Relaxed surfaces of MgSc4Cl (P-6m2)

Miller indices refer to the conventional cell with roughly a = 3.3 Å, c = 14.2 Å. A slab's termination, or an adsorbate's site, needn't be the most stable one. Unless it was free, the lattice is the bulk crystal's, which may come from another functional.

A (0001) slab (2 Cl, 2 Mg and 8 Sc atoms, net moment 4.3 μB), relaxed in r2SCAN+rVV10:
12
Lattice="3.2977 0 0 0 5.7118 0 0 0 29.2685" pbc="T T F"
Cl 1.649 4.678 7.605
Sc 0 0.017 9.378
Sc 1.649 2.907 9.451
Sc 0 1.898 11.9
Sc 1.649 4.781 11.946
Mg 1.649 2.856 14.618
Mg 0 0 14.651
Sc 0 1.925 17.322
Sc 1.649 4.754 17.368
Sc 0 0.051 19.817
Sc 1.649 2.873 19.89
Cl 0 1.822 21.663

A (10-13) slab (5 Cl, 5 Mg and 20 Sc atoms, net moment 9.7 μB), relaxed in r2SCAN+rVV10 with the first 6 atoms held:
30
Lattice="3.2977 0 0 1.6488 16.7289 0 0 0 25.4721" pbc="T T F"
Sc 1.649 6.62 12.356
Cl 3.298 1.295 12.506
Sc 1.649 3.502 12.713
Sc 3.298 12.7 12.656
Mg 3.298 9.416 12.915
Sc 1.649 15.33 13.116
Cl 3.298 4.269 7.52
Sc 1.649 9.497 7.616
Sc 1.649 6.337 7.915
Sc 3.298 15.604 7.876
Sc 3.298 1.512 8.235
Mg 3.298 12.25 8.263
Sc 3.298 8.069 9.907
Cl 1.649 2.766 10.056
Sc 3.298 4.94 10.235
Sc 1.649 14.174 10.243
Sc 1.649 0.101 10.627
Mg 1.649 10.83 10.556
Sc 3.298 5.127 14.826
Cl 3.298 16.523 14.962
Sc 1.649 11.309 15.088
Sc 3.298 2.001 15.183
Mg 1.649 7.964 15.272
Sc 3.298 13.9 15.731
Sc 1.649 3.678 17.217
Sc 3.298 9.732 17.39
Sc 1.649 0.606 17.481
Mg 3.298 6.484 17.635
Cl 1.649 15.195 17.661
Sc 1.649 12.344 17.901

A (10-12) slab (4 Cl, 4 Mg and 16 Sc atoms, net moment 7 μB), relaxed in r2SCAN+rVV10 with the first 8 atoms held:
24
Lattice="3.2977 0 0 0 15.4621 0 0 0 24.8845" pbc="T T F"
Sc 0 6.426 10.951
Cl 1.649 4.214 11.097
Sc 1.649 1.651 12.127
Sc 0 14.443 12.09
Sc 1.649 8.393 12.758
Mg 0 11.242 12.866
Sc 1.649 5.371 13.605
Cl 0 3.16 13.751
Sc 1.649 10.428 7.567
Mg 0 13.109 7.96
Cl 0 5.303 8.375
Sc 1.649 7.389 8.436
Sc 1.649 0.018 9.502
Sc 0 2.69 9.581
Sc 0 9.459 10.093
Mg 1.649 12.234 10.373
Sc 1.649 13.502 14.695
Sc 0 0.675 14.992
Sc 0 7.358 15.355
Mg 1.649 10.183 15.357
Sc 0 4.348 16.117
Cl 1.649 2.275 16.659
Sc 0 12.306 17.064
Sc 1.649 14.952 17.36

A (10-10) slab (4 Cl, 4 Mg and 16 Sc atoms, net moment 8.4 μB), relaxed in r2SCAN+rVV10 with the first 12 atoms held:
24
Lattice="3.2977 0 0 0 14.3685 0 0 0 24.4196" pbc="T T F"
Mg 1.649 0 10.306
Sc 1.649 5.183 10.306
Sc 1.649 9.186 10.306
Sc 0 2.688 11.258
Cl 0 7.184 11.258
Sc 0 11.681 11.258
Mg 0 0 13.162
Sc 0 5.183 13.162
Sc 0 9.186 13.162
Sc 1.649 2.688 14.114
Cl 1.649 7.184 14.114
Sc 1.649 11.681 14.114
Mg 0 0 7.728
Sc 0 5.061 7.65
Sc 0 9.308 7.65
Cl 1.649 7.184 8.19
Sc 1.649 2.636 8.484
Sc 1.649 11.733 8.484
Mg 1.649 0 15.897
Sc 1.649 5.234 16.027
Sc 1.649 9.134 16.027
Sc 0 2.611 16.777
Sc 0 11.758 16.777
Cl 0 7.184 17.035

A (20-25) slab (9 Cl, 9 Mg and 36 Sc atoms, net moment 17.6 μB), relaxed in r2SCAN+rVV10 with the first 18 atoms held:
54
Lattice="3.2977 0 0 1.6488 32.0892 0 0 0 25.8903" pbc="T T F"
Sc 3.298 16.122 11.286
Sc 1.649 10.037 11.452
Sc 1.649 18.78 11.544
Mg 3.298 12.867 11.795
Cl 3.298 4.739 12.008
Sc 1.649 6.955 12.046
Sc 3.298 31.531 12.565
Sc 1.649 25.446 12.73
Sc 3.298 2.1 12.823
Mg 3.298 28.277 13.074
Cl 3.298 20.148 13.287
Sc 1.649 22.364 13.325
Sc 1.649 14.851 13.844
Sc 3.298 8.766 14.009
Sc 3.298 17.509 14.102
Mg 1.649 11.597 14.353
Cl 1.649 3.468 14.566
Sc 3.298 5.684 14.604
Sc 1.649 1.694 7.552
Sc 1.649 27.893 7.748
Sc 3.298 4.231 7.758
Cl 3.298 22.696 8.095
Sc 1.649 24.785 8.323
Mg 3.298 30.589 8.372
Sc 1.649 17.39 8.854
Sc 3.298 11.294 9.019
Sc 3.298 20.025 9.049
Cl 1.649 6.022 9.192
Mg 1.649 14.1 9.388
Sc 3.298 8.218 9.608
Sc 3.298 0.683 10.07
Sc 3.298 26.677 10.158
Sc 1.649 3.348 10.266
Cl 1.649 21.418 10.746
Sc 3.298 23.596 10.748
Mg 1.649 29.432 10.698
Sc 1.649 30.333 15.093
Sc 3.298 24.127 15.322
Sc 1.649 0.887 15.533
Mg 1.649 27 15.536
Cl 1.649 18.846 15.811
Sc 3.298 21.046 15.89
Sc 3.298 13.576 16.32
Sc 1.649 7.512 16.506
Sc 1.649 16.274 16.693
Mg 3.298 10.337 16.781
Sc 1.649 4.461 17.01
Cl 3.298 2.337 17.351
Sc 3.298 28.932 17.508
Sc 1.649 22.84 17.827
Sc 1.649 31.583 17.817
Mg 3.298 25.69 18.013
Sc 1.649 19.741 18.269
Cl 3.298 17.606 18.508

A (20-25) slab (9 Cl, 9 Mg and 36 Sc atoms, net moment 17.4 μB), relaxed in r2SCAN+rVV10 with the first 21 atoms held:
54
Lattice="3.2977 0 0 1.6488 32.0892 0 0 0 26.1958" pbc="T T F"
Mg 3.298 28.277 11.073
Cl 3.298 20.148 11.286
Sc 1.649 22.364 11.324
Sc 1.649 14.851 11.843
Sc 3.298 8.766 12.008
Sc 3.298 17.509 12.101
Mg 1.649 11.597 12.352
Cl 1.649 3.468 12.565
Sc 3.298 5.684 12.603
Sc 1.649 30.26 13.122
Sc 3.298 24.175 13.287
Sc 1.649 0.829 13.38
Mg 1.649 27.006 13.631
Cl 1.649 18.878 13.844
Sc 3.298 21.093 13.882
Sc 3.298 13.58 14.401
Sc 1.649 7.495 14.566
Sc 1.649 16.238 14.658
Mg 3.298 10.326 14.909
Cl 3.298 2.198 15.123
Sc 1.649 4.413 15.161
Cl 1.649 5.994 7.344
Sc 3.298 8.072 7.665
Sc 3.298 0.713 8.124
Sc 1.649 3.357 8.289
Sc 3.298 26.68 8.311
Cl 1.649 21.482 8.661
Mg 1.649 29.503 8.689
Sc 3.298 23.568 8.896
Sc 3.298 16.147 9.41
Sc 1.649 10.008 9.48
Sc 1.649 18.781 9.564
Cl 3.298 4.734 10.011
Sc 1.649 6.939 9.998
Mg 3.298 12.86 9.992
Sc 3.298 31.544 10.586
Sc 1.649 25.463 10.735
Sc 3.298 2.125 10.785
Sc 3.298 29.097 15.646
Sc 1.649 22.868 15.847
Mg 3.298 25.756 16.098
Sc 1.649 31.725 16.097
Sc 1.649 19.817 16.445
Cl 3.298 17.616 16.513
Sc 1.649 12.28 16.88
Sc 3.298 14.933 17.045
Sc 3.298 6.234 17.068
Mg 1.649 9.039 17.331
Sc 3.298 3.198 17.569
Cl 1.649 1.085 17.918
Sc 1.649 27.721 18.053
Sc 3.298 21.764 18.303
Sc 3.298 30.354 18.383
Mg 1.649 24.515 18.544

A (20-23) slab (8 Cl, 8 Mg and 32 Sc atoms, net moment 15.5 μB), relaxed in r2SCAN+rVV10 with the first 22 atoms held:
48
Lattice="3.2977 0 0 1.6488 29.9869 0 0 0 24.9031" pbc="T T F"
Mg 1.649 28.355 10.299
Sc 3.298 18.736 10.412
Sc 3.298 25.507 10.444
Cl 3.298 5.797 10.527
Sc 1.649 16.073 10.611
Sc 3.298 22.572 11.555
Mg 1.649 12.954 11.668
Sc 3.298 3.335 11.78
Sc 3.298 10.106 11.812
Cl 1.649 20.382 11.896
Sc 1.649 0.672 11.979
Sc 3.298 7.171 12.924
Mg 3.298 27.539 13.036
Sc 1.649 17.92 13.148
Sc 1.649 24.691 13.18
Cl 1.649 4.981 13.264
Sc 3.298 15.257 13.348
Sc 1.649 21.756 14.292
Mg 3.298 12.138 14.404
Sc 1.649 2.519 14.517
Sc 1.649 9.29 14.549
Cl 3.298 19.566 14.633
Sc 3.298 8.646 7.629
Cl 1.649 6.552 7.676
Sc 1.649 19.236 7.794
Sc 1.649 26.313 7.816
Mg 3.298 29.039 7.834
Sc 3.298 16.709 7.966
Cl 3.298 21.202 8.931
Sc 1.649 23.416 8.944
Sc 1.649 4.149 9.085
Sc 1.649 10.87 9.078
Mg 3.298 13.712 9.191
Sc 3.298 1.496 9.299
Sc 1.649 7.959 10.119
Sc 1.649 29.856 14.643
Sc 1.649 6.348 15.625
Mg 1.649 26.69 15.633
Sc 3.298 17.173 15.921
Sc 3.298 23.85 15.884
Sc 1.649 14.449 15.978
Cl 3.298 4.188 16.112
Sc 3.298 20.88 16.878
Mg 1.649 11.328 17.022
Sc 3.298 1.592 17.08
Sc 3.298 8.577 17.152
Sc 3.298 28.937 17.193
Cl 1.649 18.817 17.486

A (20-23) slab (8 Cl, 8 Mg and 32 Sc atoms, net moment 16.4 μB), relaxed in r2SCAN+rVV10 with the first 18 atoms held:
48
Lattice="3.2977 0 0 1.6488 29.9869 0 0 0 25.963" pbc="T T F"
Sc 1.649 7.987 11.33
Mg 1.649 28.355 11.443
Sc 3.298 18.736 11.555
Sc 3.298 25.507 11.587
Cl 3.298 5.797 11.671
Sc 1.649 16.073 11.755
Sc 3.298 22.572 12.699
Mg 1.649 12.954 12.811
Sc 3.298 3.335 12.924
Sc 3.298 10.106 12.956
Cl 1.649 20.382 13.039
Sc 1.649 0.672 13.123
Sc 3.298 7.171 14.067
Mg 3.298 27.539 14.18
Sc 1.649 17.92 14.292
Sc 1.649 24.691 14.324
Cl 1.649 4.981 14.408
Sc 3.298 15.257 14.492
Sc 3.298 4.602 7.543
Sc 1.649 2.082 7.758
Cl 1.649 6.589 8.63
Sc 3.298 8.798 8.806
Sc 1.649 19.249 8.936
Sc 1.649 26.297 8.952
Mg 3.298 29.07 8.961
Sc 3.298 16.722 9.107
Cl 3.298 21.204 10.081
Sc 1.649 23.41 10.09
Sc 1.649 4.15 10.162
Sc 1.649 10.917 10.28
Mg 3.298 13.74 10.334
Sc 3.298 1.48 10.415
Sc 1.649 21.734 15.441
Mg 3.298 12.128 15.486
Sc 1.649 2.56 15.684
Sc 1.649 9.256 15.658
Cl 3.298 19.532 15.739
Sc 1.649 29.814 15.784
Sc 1.649 6.272 16.769
Mg 1.649 26.679 16.782
Sc 3.298 17.144 17.049
Sc 3.298 23.834 17.013
Sc 1.649 14.415 17.103
Cl 3.298 4.129 17.209
Sc 3.298 20.849 17.998
Mg 1.649 11.291 18.109
Sc 3.298 8.531 18.248
Cl 1.649 18.787 18.603

A (10-11) slab (4 Cl, 4 Mg and 16 Sc atoms, net moment 6.6 μB), relaxed in r2SCAN+rVV10 with the first 9 atoms held:
24
Lattice="3.2977 0 0 1.6488 14.6495 0 0 0 25.7713" pbc="T T F"
Cl 3.298 6.304 10.795
Mg 1.649 13.536 11.261
Sc 3.298 10.714 11.671
Sc 3.298 3.97 12.272
Sc 1.649 1.337 12.719
Sc 3.298 7.896 13.052
Cl 1.649 5.747 13.596
Mg 3.298 12.979 14.063
Sc 1.649 10.157 14.472
Sc 3.298 8.895 7.642
Cl 1.649 6.81 7.887
Mg 3.298 14.049 8.761
Sc 1.649 11.238 8.893
Sc 1.649 4.548 9.518
Sc 3.298 1.932 9.982
Sc 1.649 8.43 10.19
Sc 1.649 3.523 15.231
Sc 3.298 0.881 15.456
Sc 1.649 7.394 15.852
Cl 3.298 5.326 16.555
Mg 1.649 12.478 16.696
Sc 3.298 9.796 17.121
Sc 3.298 2.78 17.799
Sc 1.649 0.155 18.064

A (20-21) slab (8 Cl, 8 Mg and 32 Sc atoms, net moment 16.6 μB), relaxed in r2SCAN+rVV10 with the first 18 atoms held:
48
Lattice="3.2977 0 0 1.6488 28.8785 0 0 0 26.4365" pbc="T T F"
Mg 1.649 14.016 11.2
Cl 3.298 6.772 11.437
Sc 1.649 19.173 11.713
Sc 3.298 11.247 11.882
Sc 1.649 23.156 12.109
Sc 3.298 16.596 12.413
Mg 1.649 28.314 12.621
Cl 3.298 21.07 12.858
Sc 3.298 4.593 13.134
Sc 3.298 25.545 13.303
Sc 3.298 8.576 13.53
Sc 1.649 2.016 13.834
Mg 3.298 13.733 14.042
Cl 1.649 6.49 14.279
Sc 3.298 18.891 14.555
Sc 1.649 10.964 14.724
Sc 3.298 22.874 14.951
Sc 1.649 16.314 15.255
Sc 3.298 4.853 7.617
Sc 3.298 9.203 8.011
Sc 1.649 2.416 8.277
Cl 1.649 7.005 8.303
Mg 3.298 14.257 8.637
Sc 1.649 11.551 9.104
Sc 3.298 19.305 9.061
Sc 3.298 23.544 9.478
Sc 1.649 16.812 9.648
Cl 1.649 21.376 9.785
Mg 3.298 28.641 10.053
Sc 1.649 4.892 10.268
Sc 1.649 25.873 10.538
Sc 1.649 8.853 10.621
Sc 3.298 2.329 10.998
Mg 3.298 28.004 15.404
Cl 1.649 20.773 15.681
Sc 1.649 4.366 15.991
Sc 1.649 25.221 16.117
Sc 1.649 8.245 16.374
Sc 3.298 1.683 16.542
Mg 1.649 13.459 16.76
Cl 3.298 6.208 17.186
Sc 3.298 10.779 17.382
Sc 1.649 18.642 17.41
Sc 1.649 22.497 17.761
Sc 3.298 15.961 17.899
Mg 1.649 27.684 18.133
Cl 3.298 20.479 18.599
Sc 3.298 24.996 18.792

A (30-32) slab (11 Cl, 11 Mg and 44 Sc atoms, net moment 20.5 μB), relaxed in r2SCAN+rVV10 with the first 26 atoms held:
66
Lattice="3.2977 0 0 0 43.4822 0 0 0 26.1344" pbc="T T F"
Sc 1.649 25.698 11.135
Sc 0 33.626 11.225
Cl 0 6.622 11.488
Mg 1.649 13.869 11.488
Sc 1.649 31.027 11.841
Sc 0 37.594 11.751
Sc 0 11.079 12.078
Sc 1.649 19.007 12.169
Cl 1.649 35.485 12.431
Mg 0 42.732 12.431
Sc 1.649 22.975 12.694
Sc 0 16.408 12.785
Sc 1.649 39.942 13.022
Sc 0 4.388 13.112
Cl 0 20.866 13.375
Mg 1.649 28.113 13.375
Sc 0 8.356 13.638
Sc 1.649 1.789 13.728
Sc 0 25.323 13.966
Sc 1.649 33.251 14.056
Cl 1.649 6.247 14.319
Mg 0 13.494 14.319
Sc 1.649 37.219 14.582
Sc 0 30.652 14.672
Sc 1.649 10.704 14.91
Sc 0 18.632 15
Sc 0 4.834 7.608
Sc 0 9.183 8.144
Sc 1.649 2.375 8.186
Cl 1.649 6.971 8.361
Sc 1.649 33.668 8.574
Mg 0 14.258 8.929
Sc 0 31.215 9.125
Sc 1.649 38.008 9.134
Sc 1.649 11.498 9.318
Cl 0 35.804 9.312
Sc 0 19.4 9.403
Sc 0 23.323 9.946
Mg 1.649 43.132 9.879
Sc 1.649 16.802 10.016
Sc 1.649 4.781 10.258
Sc 0 40.331 10.253
Cl 1.649 21.239 10.583
Sc 1.649 8.732 10.737
Mg 0 28.494 10.811
Sc 0 2.192 10.907
Cl 0 35.096 15.242
Mg 1.649 42.332 15.199
Sc 1.649 15.974 15.506
Sc 0 22.511 15.572
Sc 0 39.528 15.821
Sc 1.649 4.047 15.954
Mg 0 27.743 16.085
Cl 1.649 20.444 16.273
Sc 0 1.351 16.44
Sc 1.649 7.894 16.445
Sc 1.649 25.019 16.59
Sc 0 32.905 16.904
Mg 1.649 13.069 17.037
Cl 0 5.847 17.213
Sc 1.649 30.206 17.304
Sc 0 36.747 17.375
Sc 0 10.357 17.576
Mg 0 41.915 17.928
Cl 1.649 34.702 18.147
Sc 1.649 39.21 18.49

A (30-31) slab (11 Cl, 11 Mg and 44 Sc atoms, net moment 20.4 μB), relaxed in r2SCAN+rVV10 with the first 26 atoms held:
66
Lattice="3.2977 0 0 1.6488 43.1999 0 0 0 25.7782" pbc="T T F"
Mg 1.649 14.148 10.907
Sc 3.298 2.43 11.085
Sc 1.649 19.32 11.25
Cl 3.298 6.917 11.382
Sc 1.649 23.314 11.514
Sc 3.298 11.403 11.679
Mg 1.649 28.485 11.857
Sc 3.298 16.767 12.034
Sc 1.649 33.657 12.199
Cl 3.298 21.254 12.332
Sc 1.649 37.651 12.464
Sc 3.298 25.74 12.629
Mg 1.649 42.822 12.807
Sc 3.298 31.104 12.984
Sc 3.298 4.794 13.149
Cl 3.298 35.591 13.282
Sc 3.298 8.788 13.414
Sc 3.298 40.077 13.579
Mg 3.298 13.959 13.757
Sc 1.649 2.241 13.934
Sc 3.298 19.131 14.099
Cl 1.649 6.728 14.231
Sc 3.298 23.125 14.364
Sc 1.649 11.215 14.529
Mg 3.298 28.296 14.706
Sc 1.649 16.579 14.884
Sc 3.298 4.84 7.637
Sc 3.298 9.219 7.886
Cl 1.649 7.026 8.235
Mg 3.298 14.303 8.339
Sc 1.649 2.428 8.361
Sc 3.298 19.37 8.596
Sc 1.649 11.609 8.89
Sc 3.298 23.641 8.881
Cl 1.649 21.474 9.234
Sc 1.649 16.895 9.262
Mg 3.298 28.735 9.279
Sc 3.298 33.923 9.401
Sc 3.298 37.787 9.663
Sc 1.649 26.006 9.872
Sc 1.649 31.349 10.202
Mg 3.298 43.009 10.22
Sc 1.649 4.982 10.278
Sc 1.649 8.965 10.505
Cl 1.649 35.783 10.499
Sc 1.649 40.223 10.76
Sc 3.298 33.541 15.101
Cl 1.649 21.049 15.165
Sc 3.298 37.414 15.358
Sc 1.649 25.518 15.45
Mg 3.298 42.648 15.534
Sc 1.649 30.887 15.712
Sc 1.649 4.654 16.014
Cl 1.649 35.414 16.225
Sc 1.649 39.977 16.227
Sc 1.649 8.546 16.266
Mg 1.649 13.774 16.483
Sc 3.298 1.986 16.591
Sc 1.649 18.977 16.961
Cl 3.298 6.533 17.144
Sc 3.298 11.112 17.192
Sc 1.649 22.84 17.188
Mg 1.649 28.051 17.416
Sc 3.298 16.313 17.537
Cl 3.298 20.851 18.092
Sc 3.298 25.379 18.133
